Relaxed surfaces of BaCu2O2 (I41/amd)

Miller indices refer to the conventional cell with roughly a = 5.7 Å, c = 10.1 Å. A slab's termination, or an adsorbate's site, needn't be the most stable one. Unless it was free, the lattice is the bulk crystal's, which may come from another functional.

A (116) slab (14 Ba, 28 Cu and 28 O atoms), relaxed in r2SCAN:
70
Lattice="8.1026 0 0 0 13.1485 0 0 0 26.62" pbc="T T F"
O 4.694 11.423 8.275
O 3.377 4.785 8.366
Ba 3.196 9.44 8.593
Ba 5.089 2.952 8.681
Cu 3.94 12.945 8.801
Cu 1.82 2.552 8.927
Cu 4.076 6.318 9.02
O 3.125 1.328 9.341
O 4.925 7.83 9.518
Cu 2.059 4.767 9.585
Cu 5.948 11.3 9.559
O 1.067 8.17 9.739
O 7.191 1.541 9.755
Ba 7.184 6.494 10.054
Ba 0.93 12.786 10.172
Cu 8.043 3.026 10.325
Cu 0.127 9.569 10.396
O 0.747 4.564 10.836
O 7.176 10.967 10.873
O 5.111 4.1 11.043
O 2.966 10.768 11.005
Cu 6.123 1.017 11.143
Cu 2.1 7.552 11.114
Cu 3.995 12.155 11.637
Cu 4.138 5.53 11.693
Ba 5.077 8.986 11.757
Ba 3.115 2.307 11.892
O 4.967 0.371 12.403
O 3.165 6.903 12.449
Cu 6.144 3.683 12.493
Cu 1.97 10.311 12.469
O 1.019 0.526 12.627
O 7.106 7.141 12.613
Cu 0.012 1.897 13.317
Ba 1.018 5.201 13.31
Cu 0.012 8.505 13.303
Ba 7.048 11.775 13.31
O 7.106 3.261 14.007
O 1.019 9.876 13.993
Cu 6.144 6.719 14.127
Cu 1.97 0.091 14.151
O 3.165 3.499 14.171
O 4.967 10.031 14.217
Ba 3.115 8.096 14.728
Ba 5.077 1.417 14.863
Cu 4.138 4.872 14.927
Cu 3.995 11.396 14.982
Cu 2.1 2.85 15.506
Cu 6.123 9.386 15.477
O 5.111 6.302 15.577
O 2.966 12.783 15.615
O 7.176 12.583 15.747
O 0.747 5.838 15.784
Cu 0.127 0.833 16.224
Cu 8.043 7.376 16.295
Ba 0.93 10.765 16.448
Ba 7.184 3.909 16.566
O 1.067 2.232 16.881
O 7.191 8.861 16.865
Cu 2.059 5.635 17.035
O 4.925 2.572 17.102
Cu 5.948 12.251 17.061
O 3.125 9.074 17.279
Cu 4.076 4.084 17.6
Cu 1.82 7.85 17.693
Cu 3.94 10.606 17.819
Ba 5.089 7.45 17.939
Ba 3.196 0.962 18.027
O 3.377 5.617 18.254
O 4.694 12.128 18.345

A (116) slab (14 Ba, 28 Cu and 28 O atoms), relaxed in r2SCAN with the first 24 atoms held:
70
Lattice="8.1026 0 0 0 13.1485 0 0 0 26.5068" pbc="T T F"
Ba 3.038 0.541 11.764
Cu 4.051 3.828 11.764
Ba 5.064 7.115 11.764
Cu 4.051 10.402 11.764
O 3.038 5.196 12.424
O 5.064 11.77 12.424
Cu 6.077 1.956 12.537
Cu 2.026 8.53 12.537
O 7.09 5.289 12.65
O 1.013 11.864 12.65
Cu 0 0.083 13.31
Ba 1.013 3.37 13.31
Cu 0 6.657 13.31
Ba 7.09 9.945 13.31
O 7.09 1.451 13.97
O 1.013 8.025 13.97
Cu 6.077 4.785 14.083
Cu 2.026 11.359 14.083
O 3.038 1.545 14.196
O 5.064 8.119 14.196
Cu 4.051 2.913 14.856
Ba 3.038 6.2 14.856
Cu 4.051 9.487 14.856
Ba 5.064 12.774 14.856
O 3.45 3.002 8.199
O 4.653 9.577 8.199
Ba 5.12 1.159 8.679
Cu 4.164 4.557 8.709
Ba 2.983 7.733 8.679
Cu 3.939 11.131 8.709
Cu 1.825 0.729 8.774
Cu 6.277 7.303 8.774
O 4.961 6.099 9.219
O 3.141 12.673 9.219
Cu 2.148 2.952 9.441
Cu 5.954 9.527 9.441
O 0.903 6.312 9.696
O 7.199 12.886 9.696
Cu 0.006 1.189 10.242
Cu 8.097 7.763 10.242
Ba 7.111 4.436 10.257
Ba 0.992 11.01 10.257
O 0.903 2.679 10.746
O 7.2 9.253 10.746
O 5.075 2.443 11.06
Cu 1.935 5.833 11.133
O 3.027 9.017 11.06
Cu 6.167 12.407 11.133
Cu 1.985 0.944 15.548
O 5.021 4.347 15.489
Cu 6.117 7.518 15.548
O 3.082 10.921 15.489
O 0.817 4.093 15.684
O 7.286 10.667 15.684
Cu 7.978 5.527 16.246
Cu 0.125 12.101 16.246
Ba 7.182 2.16 16.608
Ba 0.921 8.735 16.608
O 0.981 0.373 16.948
O 7.122 6.947 16.948
Cu 2.071 3.855 16.992
Cu 6.032 10.43 16.992
O 4.949 0.773 17.07
O 3.153 7.347 17.07
Cu 4.087 2.262 17.624
Cu 4.016 8.837 17.624
Ba 4.865 5.71 18.003
Ba 3.238 12.284 18.003
O 3.347 3.773 18.248
O 4.756 10.347 18.248
